Relaxed structures from a DFT study of Pt on Al's site at the antiphase boundary on (110) in RhAl (Pm-3m)

They can include metastable forms and reference structures, such as a clean host or a free molecule. Learned potentials proposed many of the starting structures, and made any amorphous part.

A guest at one site (Al65PtRh66), relaxed in r2SCAN:
132
Lattice="0 8.4251 0 -8.9361 0 0 -1.4894 0.828 23.3657" pbc="T T T"
Rh -8.933 1.667 0.917
Rh -5.955 1.668 0.918
Rh -2.976 1.668 0.918
Al -7.444 3.774 0.921
Al -4.465 3.775 0.92
Al -1.486 3.774 0.921
Rh -8.933 5.881 0.917
Rh -5.954 5.882 0.919
Rh -2.976 5.881 0.919
Al -7.444 7.986 0.923
Al -4.465 7.987 0.922
Al -1.486 7.986 0.923
Al -7.444 1.671 3.029
Al -4.465 1.671 3.027
Al -1.487 1.671 3.029
Rh -8.933 3.78 3.013
Rh -5.954 3.781 3.014
Rh -2.976 3.781 3.014
Al -7.445 5.885 3.032
Al -4.465 5.887 3.032
Al -1.486 5.885 3.032
Rh -8.933 7.989 3.018
Rh -5.954 7.992 3.018
Rh -2.977 7.992 3.018
Rh -8.933 1.674 5.104
Rh -5.951 1.677 5.109
Rh -2.98 1.677 5.109
Al -7.442 3.782 5.135
Al -4.465 3.782 5.137
Al -1.488 3.782 5.135
Rh -8.933 5.887 5.115
Rh -5.954 5.89 5.114
Rh -2.977 5.89 5.114
Al -7.443 7.992 5.145
Al -1.487 7.993 5.146
Al -4.465 7.993 5.152
Al -7.429 1.674 7.238
Al -1.501 1.674 7.239
Rh -8.933 3.779 7.175
Rh -5.949 3.778 7.193
Rh -2.981 3.778 7.193
Rh -8.933 7.993 7.203
Rh -5.958 7.992 7.209
Rh -2.971 7.993 7.21
Al -4.464 1.666 7.282
Al -7.445 5.886 7.271
Al -4.465 5.889 7.268
Al -1.484 5.886 7.27
Rh -8.932 1.725 9.192
Rh -5.978 1.6 9.305
Rh -2.95 1.6 9.307
Rh -8.933 5.803 9.297
Rh -5.944 5.817 9.296
Rh -2.985 5.817 9.296
Al -4.466 3.713 9.383
Al -7.419 3.755 9.371
Al -1.512 3.755 9.371
Al -7.47 7.939 9.425
Al -4.466 7.949 9.405
Al -1.46 7.937 9.424
Pt -8.937 8.828 11.411
Al -6.005 0.452 11.617
Al -2.924 0.451 11.618
Al -8.933 4.663 11.619
Al -5.927 4.66 11.613
Al -3.004 4.66 11.613
Rh -7.436 2.622 11.679
Rh -4.466 2.564 11.69
Rh -1.495 2.623 11.679
Rh -7.401 6.692 11.733
Rh -1.53 6.69 11.736
Rh -4.467 6.802 11.696
Al -8.934 2.467 13.705
Al -5.96 2.493 13.724
Al -2.971 2.493 13.724
Al -8.933 6.712 13.73
Al -5.947 6.7 13.743
Al -2.985 6.7 13.744
Rh -7.441 4.591 13.814
Rh -4.465 4.592 13.807
Rh -1.489 4.59 13.815
Rh -7.44 8.803 13.81
Rh -4.465 8.816 13.792
Rh -1.492 8.803 13.814
Al -5.96 8.802 15.847
Al -2.971 8.802 15.849
Rh -7.444 2.483 15.884
Rh -4.465 2.482 15.885
Rh -1.485 2.483 15.886
Al -8.933 4.585 15.855
Al -5.957 4.588 15.861
Al -2.972 4.587 15.861
Rh -7.445 6.686 15.895
Rh -4.465 6.694 15.887
Rh -1.485 6.686 15.896
Al -8.933 8.801 15.856
Al -8.933 2.482 17.964
Al -5.956 2.482 17.962
Al -2.974 2.482 17.962
Rh -7.444 4.586 17.987
Rh -4.465 4.589 17.982
Rh -1.486 4.586 17.987
Al -8.933 6.694 17.968
Al -5.955 6.696 17.967
Al -2.975 6.696 17.967
Rh -7.443 8.801 17.981
Rh -4.465 8.8 17.977
Rh -1.487 8.801 17.982
Rh -7.443 2.485 20.081
Rh -4.465 2.485 20.077
Rh -1.486 2.485 20.081
Al -8.933 4.592 20.076
Al -5.954 4.592 20.075
Al -2.976 4.592 20.075
Rh -7.444 6.699 20.081
Rh -4.465 6.699 20.08
Rh -1.486 6.699 20.081
Al -8.933 8.805 20.075
Al -5.954 8.805 20.073
Al -2.976 8.805 20.073
Al -8.933 2.49 22.181
Al -5.954 2.491 22.18
Al -2.976 2.49 22.18
Rh -7.444 4.597 22.182
Rh -4.465 4.597 22.181
Rh -1.486 4.597 22.182
Al -8.933 6.704 22.182
Al -5.954 6.704 22.181
Al -2.976 6.704 22.181
Rh -7.444 8.81 22.182
Rh -4.465 8.81 22.181
Rh -1.486 8.81 22.181

A guest at one site (Al65PtRh66), relaxed in r2SCAN:
132
Lattice="0 8.4251 0 -8.9361 0 0 -1.4894 0.828 23.3657" pbc="T T T"
Rh -8.933 1.667 0.92
Rh -5.954 1.667 0.919
Rh -2.975 1.667 0.92
Al -7.444 3.773 0.923
Al -4.465 3.772 0.922
Al -1.487 3.772 0.922
Rh -8.933 5.879 0.919
Rh -5.955 5.879 0.92
Rh -2.976 5.879 0.919
Al -7.443 7.985 0.924
Al -4.465 7.985 0.923
Al -1.487 7.985 0.923
Al -7.444 1.667 3.031
Al -4.466 1.667 3.031
Al -1.487 1.667 3.031
Rh -8.934 3.775 3.016
Rh -5.955 3.774 3.016
Rh -2.976 3.774 3.016
Al -7.445 5.88 3.032
Al -4.466 5.88 3.031
Al -1.486 5.88 3.032
Rh -8.933 7.987 3.016
Rh -5.955 7.987 3.017
Rh -2.976 7.987 3.017
Rh -8.934 1.666 5.111
Rh -5.955 1.667 5.111
Rh -2.977 1.667 5.11
Al -7.444 3.772 5.139
Al -4.466 3.772 5.136
Al -1.487 3.772 5.139
Rh -8.934 5.881 5.113
Rh -5.956 5.88 5.11
Rh -2.976 5.88 5.11
Al -7.445 7.984 5.141
Al -4.466 7.984 5.14
Al -1.486 7.984 5.141
Rh -8.934 3.761 7.194
Rh -5.953 3.762 7.19
Rh -2.978 3.762 7.19
Rh -8.934 7.974 7.201
Rh -5.954 7.976 7.195
Rh -2.977 7.976 7.195
Al -7.445 1.653 7.265
Al -4.466 1.657 7.267
Al -1.484 1.653 7.265
Al -7.444 5.868 7.269
Al -4.465 5.868 7.26
Al -1.485 5.869 7.269
Rh -8.934 1.58 9.301
Rh -5.963 1.581 9.299
Rh -2.966 1.582 9.298
Rh -8.932 5.782 9.305
Rh -5.947 5.797 9.291
Rh -2.98 5.797 9.291
Al -7.434 3.713 9.362
Al -4.467 3.697 9.381
Al -1.496 3.713 9.363
Al -7.451 7.916 9.391
Al -4.466 7.922 9.375
Al -1.481 7.916 9.392
Al -8.933 0.49 11.649
Al -5.951 0.459 11.601
Al -2.979 0.46 11.602
Rh -7.393 2.6 11.617
Rh -1.536 2.599 11.618
Al -8.933 4.669 11.623
Al -5.941 4.689 11.594
Al -2.988 4.688 11.595
Rh -4.468 2.587 11.699
Rh -7.443 6.8 11.673
Rh -4.466 6.803 11.678
Rh -1.49 6.8 11.673
Pt -8.933 2.503 13.717
Al -5.986 2.503 13.729
Al -2.946 2.503 13.727
Al -8.934 6.716 13.724
Al -5.943 6.717 13.726
Al -2.988 6.718 13.726
Rh -4.465 4.613 13.794
Rh -7.4 4.655 13.777
Rh -1.531 4.655 13.778
Rh -7.399 8.769 13.798
Rh -4.465 8.826 13.795
Rh -1.532 8.768 13.799
Al -8.933 4.567 15.817
Al -8.933 8.837 15.827
Rh -7.407 2.488 15.927
Rh -4.464 2.494 15.885
Rh -1.523 2.488 15.928
Al -5.955 4.602 15.859
Al -2.974 4.602 15.859
Rh -7.447 6.699 15.899
Rh -4.464 6.702 15.893
Rh -1.482 6.699 15.9
Al -5.95 8.806 15.863
Al -2.979 8.805 15.863
Al -8.933 2.489 17.969
Al -5.949 2.489 17.975
Al -2.98 2.49 17.975
Rh -7.445 4.6 17.991
Rh -4.465 4.599 17.986
Rh -1.484 4.601 17.992
Al -8.932 6.7 17.964
Al -5.96 6.702 17.97
Al -2.969 6.702 17.971
Rh -7.445 8.801 17.993
Rh -4.464 8.803 17.987
Rh -1.484 8.8 17.994
Rh -7.444 2.49 20.085
Rh -4.464 2.49 20.082
Rh -1.485 2.49 20.086
Al -8.932 4.597 20.077
Al -5.957 4.597 20.076
Al -2.973 4.597 20.076
Rh -7.444 6.702 20.089
Rh -4.465 6.702 20.082
Rh -1.485 6.702 20.089
Al -8.932 8.808 20.078
Al -5.956 8.808 20.077
Al -2.973 8.808 20.077
Al -8.932 2.492 22.184
Al -5.955 2.492 22.183
Al -2.975 2.492 22.183
Rh -7.444 4.598 22.185
Rh -4.465 4.598 22.183
Rh -1.486 4.598 22.186
Al -8.933 6.705 22.185
Al -5.954 6.705 22.183
Al -2.976 6.705 22.183
Rh -7.444 8.812 22.186
Rh -4.465 8.812 22.183
Rh -1.486 8.812 22.186

A guest at one site (Al65PtRh66), relaxed in r2SCAN:
132
Lattice="0 8.4251 0 -8.9361 0 0 -1.4894 0.828 23.3657" pbc="T T T"
Rh -8.933 1.666 0.924
Rh -5.955 1.666 0.924
Rh -2.976 1.666 0.922
Al -7.443 3.772 0.927
Al -4.465 3.772 0.925
Al -1.487 3.772 0.925
Rh -8.933 5.879 0.925
Rh -5.955 5.879 0.925
Rh -2.976 5.879 0.921
Al -7.443 7.984 0.927
Al -4.465 7.984 0.926
Al -1.486 7.985 0.926
Al -7.444 1.665 3.034
Al -4.466 1.665 3.033
Al -1.487 1.665 3.033
Rh -8.934 3.772 3.019
Rh -5.955 3.772 3.02
Rh -2.976 3.772 3.019
Al -7.444 5.877 3.034
Al -4.466 5.877 3.033
Al -1.487 5.877 3.033
Rh -8.934 7.985 3.019
Rh -5.955 7.985 3.019
Rh -2.976 7.985 3.02
Rh -8.934 1.664 5.112
Rh -5.956 1.663 5.113
Rh -2.977 1.663 5.113
Al -7.445 3.768 5.142
Al -4.466 3.768 5.142
Al -1.487 3.768 5.141
Rh -8.934 5.877 5.112
Rh -5.956 5.876 5.114
Rh -2.977 5.876 5.114
Al -7.444 7.98 5.142
Al -4.466 7.98 5.141
Al -1.487 7.98 5.142
Rh -8.934 3.758 7.195
Rh -5.955 3.757 7.196
Rh -2.977 3.756 7.196
Rh -8.934 7.971 7.195
Rh -5.955 7.97 7.197
Rh -2.977 7.97 7.196
Al -7.444 1.651 7.268
Al -4.466 1.65 7.265
Al -1.487 1.651 7.267
Al -7.445 5.863 7.267
Al -4.466 5.863 7.265
Al -1.485 5.863 7.267
Rh -8.934 1.575 9.297
Rh -5.951 1.576 9.296
Rh -2.977 1.575 9.296
Rh -8.934 5.789 9.297
Rh -5.953 5.786 9.295
Rh -2.976 5.787 9.294
Al -7.447 3.699 9.383
Al -4.466 3.699 9.38
Al -1.484 3.699 9.384
Al -7.443 7.911 9.381
Al -4.467 7.909 9.385
Al -1.488 7.911 9.382
Al -8.933 0.46 11.593
Al -5.952 0.463 11.601
Al -2.979 0.463 11.602
Al -8.933 4.678 11.607
Al -5.962 4.675 11.598
Al -2.968 4.675 11.599
Rh -7.449 2.591 11.673
Rh -4.466 2.586 11.678
Rh -1.482 2.591 11.675
Rh -7.445 6.792 11.672
Rh -4.466 6.793 11.683
Rh -1.486 6.792 11.673
Al -8.933 2.494 13.739
Al -5.951 2.517 13.712
Al -2.98 2.516 13.712
Al -5.953 6.721 13.716
Al -2.978 6.721 13.716
Al -8.933 6.75 13.741
Rh -7.408 8.836 13.727
Rh -1.522 8.834 13.73
Rh -7.445 4.619 13.765
Rh -4.465 4.617 13.777
Rh -1.486 4.619 13.766
Rh -4.466 8.828 13.796
Al -8.933 4.605 15.847
Al -5.941 4.605 15.849
Al -2.988 4.606 15.849
Rh -4.464 2.495 15.879
Rh -7.397 2.558 15.867
Rh -1.532 2.558 15.868
Rh -7.4 6.649 15.874
Rh -1.529 6.65 15.875
Rh -4.464 6.712 15.88
Pt -8.932 8.82 15.884
Al -5.999 8.817 15.854
Al -2.931 8.817 15.854
Al -8.932 2.455 17.924
Al -8.933 6.739 17.931
Al -5.953 2.497 17.967
Al -2.975 2.498 17.968
Rh -7.448 4.598 17.999
Rh -4.464 4.598 17.991
Rh -1.48 4.598 18
Al -5.951 6.7 17.969
Al -2.977 6.7 17.97
Rh -4.463 8.812 17.978
Rh -7.396 8.807 18.053
Rh -1.533 8.808 18.055
Rh -7.445 2.5 20.094
Rh -4.464 2.498 20.086
Rh -1.483 2.5 20.095
Al -8.932 4.598 20.075
Al -5.961 4.599 20.08
Al -2.968 4.599 20.08
Rh -7.444 6.696 20.096
Rh -4.464 6.699 20.087
Rh -1.484 6.696 20.097
Al -8.932 8.811 20.089
Al -5.944 8.811 20.089
Al -2.984 8.811 20.089
Al -8.932 2.494 22.185
Al -5.956 2.494 22.183
Al -2.973 2.494 22.184
Rh -7.444 4.599 22.194
Rh -4.465 4.599 22.187
Rh -1.486 4.599 22.195
Al -8.932 6.704 22.186
Al -5.956 6.705 22.184
Al -2.973 6.705 22.185
Rh -7.443 8.812 22.192
Rh -4.464 8.812 22.187
Rh -1.486 8.812 22.193

A guest at one site (Al65PtRh66), relaxed in r2SCAN:
132
Lattice="0 8.4251 0 -8.9361 0 0 -1.4894 0.828 23.3657" pbc="T T T"
Rh -8.931 1.675 0.937
Rh -5.956 1.674 0.936
Rh -2.975 1.671 0.927
Al -7.443 3.772 0.925
Al -4.472 3.772 0.931
Al -1.479 3.772 0.931
Rh -8.931 5.87 0.938
Rh -5.956 5.871 0.936
Rh -2.976 5.874 0.928
Al -7.443 7.985 0.939
Al -4.458 7.985 0.935
Al -1.493 7.985 0.935
Al -7.444 1.666 3.038
Al -4.468 1.665 3.036
Al -1.485 1.666 3.037
Rh -8.933 3.772 3.032
Rh -5.955 3.772 3.031
Rh -2.976 3.772 3.024
Al -7.444 5.876 3.038
Al -4.468 5.877 3.037
Al -1.484 5.877 3.037
Rh -8.934 7.985 3.03
Rh -5.954 7.985 3.029
Rh -2.976 7.985 3.023
Rh -8.934 1.663 5.121
Rh -5.956 1.662 5.121
Rh -2.977 1.662 5.118
Al -7.444 3.768 5.148
Al -4.466 3.768 5.146
Al -1.488 3.767 5.146
Rh -8.934 5.876 5.121
Rh -5.955 5.876 5.121
Rh -2.977 5.876 5.118
Al -7.444 7.98 5.148
Al -4.466 7.98 5.147
Al -1.487 7.98 5.147
Rh -8.934 3.757 7.201
Rh -5.955 3.757 7.203
Rh -2.977 3.757 7.201
Rh -8.934 7.97 7.202
Rh -5.955 7.969 7.203
Rh -2.976 7.969 7.202
Al -7.443 1.65 7.272
Al -4.465 1.65 7.272
Al -1.487 1.65 7.271
Al -7.443 5.862 7.273
Al -4.466 5.862 7.272
Al -1.487 5.862 7.271
Rh -8.934 1.576 9.3
Rh -5.953 1.576 9.302
Rh -2.975 1.575 9.302
Rh -8.934 5.788 9.3
Rh -5.953 5.788 9.303
Rh -2.975 5.787 9.303
Al -7.445 3.698 9.386
Al -4.466 3.698 9.387
Al -1.487 3.698 9.386
Al -7.444 7.91 9.386
Al -4.466 7.91 9.386
Al -1.486 7.91 9.387
Al -8.934 0.462 11.601
Al -5.954 0.461 11.603
Al -2.976 0.461 11.603
Al -8.933 4.675 11.603
Al -5.953 4.674 11.605
Al -2.976 4.674 11.606
Rh -7.445 2.584 11.684
Rh -4.467 2.582 11.688
Rh -1.487 2.584 11.683
Rh -7.444 6.797 11.685
Rh -4.467 6.796 11.688
Rh -1.486 6.796 11.684
Al -8.934 2.511 13.718
Al -5.957 2.511 13.72
Al -2.973 2.51 13.719
Al -8.934 6.722 13.718
Al -5.957 6.722 13.72
Al -2.973 6.722 13.719
Rh -7.444 4.616 13.78
Rh -4.464 4.615 13.788
Rh -1.485 4.615 13.78
Rh -7.444 8.829 13.782
Rh -4.466 8.827 13.789
Rh -1.487 8.828 13.782
Al -8.933 4.605 15.848
Al -5.961 4.605 15.842
Al -2.968 4.605 15.842
Al -8.933 8.818 15.836
Al -5.948 8.818 15.841
Al -2.981 8.818 15.84
Rh -7.446 2.505 15.861
Rh -4.464 2.502 15.87
Rh -1.483 2.505 15.862
Rh -7.445 6.703 15.861
Rh -4.464 6.705 15.87
Rh -1.484 6.703 15.862
Rh -7.398 8.813 17.903
Rh -1.53 8.813 17.905
Al -8.932 2.462 17.99
Al -5.952 2.499 17.953
Al -2.978 2.499 17.953
Rh -7.447 4.601 17.951
Rh -4.465 4.601 17.962
Rh -1.483 4.601 17.951
Al -8.932 6.741 17.99
Al -5.952 6.704 17.953
Al -2.978 6.704 17.953
Rh -4.465 8.813 17.981
Rh -4.465 2.491 20.077
Rh -7.396 2.562 20.074
Rh -1.533 2.562 20.075
Al -8.933 4.6 20.072
Al -5.94 4.601 20.072
Al -2.989 4.601 20.072
Rh -7.397 6.639 20.075
Rh -1.532 6.638 20.076
Rh -4.465 6.709 20.077
Pt -8.933 8.814 20.078
Al -6.006 8.813 20.073
Al -2.923 8.813 20.074
Al -8.933 2.457 22.147
Al -8.933 6.742 22.148
Al -5.952 2.498 22.188
Al -2.977 2.498 22.188
Rh -7.447 4.6 22.206
Rh -4.464 4.6 22.195
Rh -1.481 4.6 22.207
Al -5.952 6.702 22.188
Al -2.977 6.702 22.188
Rh -4.464 8.813 22.178
Rh -7.397 8.811 22.255
Rh -1.532 8.812 22.259

A guest at one site (Al65PtRh66), relaxed in r2SCAN:
132
Lattice="0 8.4251 0 -8.9361 0 0 -1.4894 0.828 23.3657" pbc="T T T"
Rh -2.975 1.666 0.915
Al -7.444 3.737 0.891
Al -4.463 3.776 0.93
Al -1.488 3.776 0.93
Rh -8.929 5.878 0.945
Rh -5.958 5.879 0.945
Rh -2.975 5.879 0.933
Al -7.444 8.02 0.891
Al -4.463 7.981 0.93
Al -1.488 7.981 0.93
Rh -8.978 1.666 0.996
Rh -5.91 1.666 0.993
Al -7.444 1.665 3.05
Al -4.458 1.665 3.045
Al -1.494 1.665 3.044
Rh -8.932 3.78 3.037
Rh -5.957 3.78 3.035
Rh -2.976 3.777 3.027
Al -7.444 5.877 3.037
Al -4.472 5.878 3.042
Al -1.48 5.878 3.042
Rh -8.932 7.976 3.037
Rh -5.957 7.977 3.036
Rh -2.976 7.98 3.027
Rh -8.934 1.663 5.128
Rh -5.955 1.663 5.127
Rh -2.976 1.663 5.121
Al -7.444 3.769 5.149
Al -4.468 3.768 5.147
Al -1.485 3.768 5.148
Rh -8.934 5.875 5.13
Rh -5.956 5.875 5.129
Rh -2.977 5.876 5.122
Al -7.444 7.979 5.149
Al -4.468 7.98 5.147
Al -1.485 7.979 5.148
Rh -8.934 3.756 7.207
Rh -5.955 3.757 7.207
Rh -2.976 3.757 7.204
Rh -8.934 7.97 7.207
Rh -5.955 7.97 7.207
Rh -2.976 7.971 7.204
Al -7.443 1.65 7.276
Al -4.465 1.65 7.276
Al -1.487 1.65 7.275
Al -7.443 5.863 7.276
Al -4.465 5.863 7.275
Al -1.487 5.862 7.274
Rh -8.933 1.576 9.305
Rh -5.954 1.576 9.307
Rh -2.975 1.576 9.306
Rh -8.933 5.788 9.305
Rh -5.954 5.789 9.307
Rh -2.975 5.789 9.305
Al -7.444 3.698 9.389
Al -4.465 3.699 9.388
Al -1.487 3.699 9.388
Al -7.444 7.911 9.389
Al -4.466 7.911 9.388
Al -1.487 7.911 9.388
Al -8.933 0.462 11.605
Al -5.954 0.461 11.606
Al -2.975 0.461 11.607
Al -8.933 4.674 11.605
Al -5.954 4.674 11.606
Al -2.975 4.674 11.606
Rh -7.443 2.584 11.689
Rh -4.466 2.584 11.688
Rh -1.487 2.584 11.688
Rh -7.444 6.797 11.69
Rh -4.466 6.796 11.689
Rh -1.487 6.796 11.688
Al -8.934 2.51 13.718
Al -5.954 2.51 13.719
Al -2.975 2.51 13.719
Al -8.934 6.722 13.719
Al -5.954 6.722 13.721
Al -2.975 6.722 13.72
Rh -7.443 4.615 13.787
Rh -4.464 4.614 13.791
Rh -1.486 4.615 13.787
Rh -7.443 8.828 13.787
Rh -4.465 8.828 13.791
Rh -1.486 8.828 13.787
Al -8.933 4.606 15.846
Al -5.956 4.606 15.847
Al -2.972 4.605 15.847
Al -8.933 8.816 15.846
Al -5.956 8.817 15.847
Al -2.972 8.817 15.847
Rh -7.443 2.497 15.867
Rh -4.464 2.496 15.874
Rh -1.486 2.497 15.867
Rh -7.443 6.709 15.865
Rh -4.464 6.709 15.873
Rh -1.485 6.71 15.865
Al -8.933 2.495 17.945
Al -2.982 2.495 17.95
Al -5.947 2.495 17.95
Rh -7.445 4.609 17.958
Rh -4.465 4.605 17.967
Rh -1.484 4.608 17.959
Al -8.933 6.708 17.958
Al -5.961 6.707 17.952
Al -2.968 6.707 17.953
Rh -7.445 8.805 17.958
Rh -4.465 8.808 17.968
Rh -1.484 8.805 17.959
Rh -7.399 2.494 19.998
Rh -1.531 2.494 20.002
Rh -7.448 6.707 20.049
Rh -1.483 6.706 20.05
Rh -4.466 2.493 20.08
Al -8.933 4.565 20.103
Al -5.953 4.604 20.064
Al -2.978 4.604 20.064
Rh -4.466 6.706 20.061
Al -8.933 8.848 20.104
Al -5.953 8.809 20.064
Al -2.977 8.809 20.065
Pt -8.933 2.494 22.18
Al -6.009 2.494 22.18
Al -2.921 2.494 22.181
Rh -4.465 4.596 22.18
Rh -7.398 4.67 22.179
Rh -1.532 4.67 22.18
Al -8.933 6.706 22.18
Al -5.94 6.706 22.18
Al -2.991 6.706 22.18
Rh -7.398 8.743 22.18
Rh -1.532 8.743 22.181
Rh -4.465 8.817 22.18
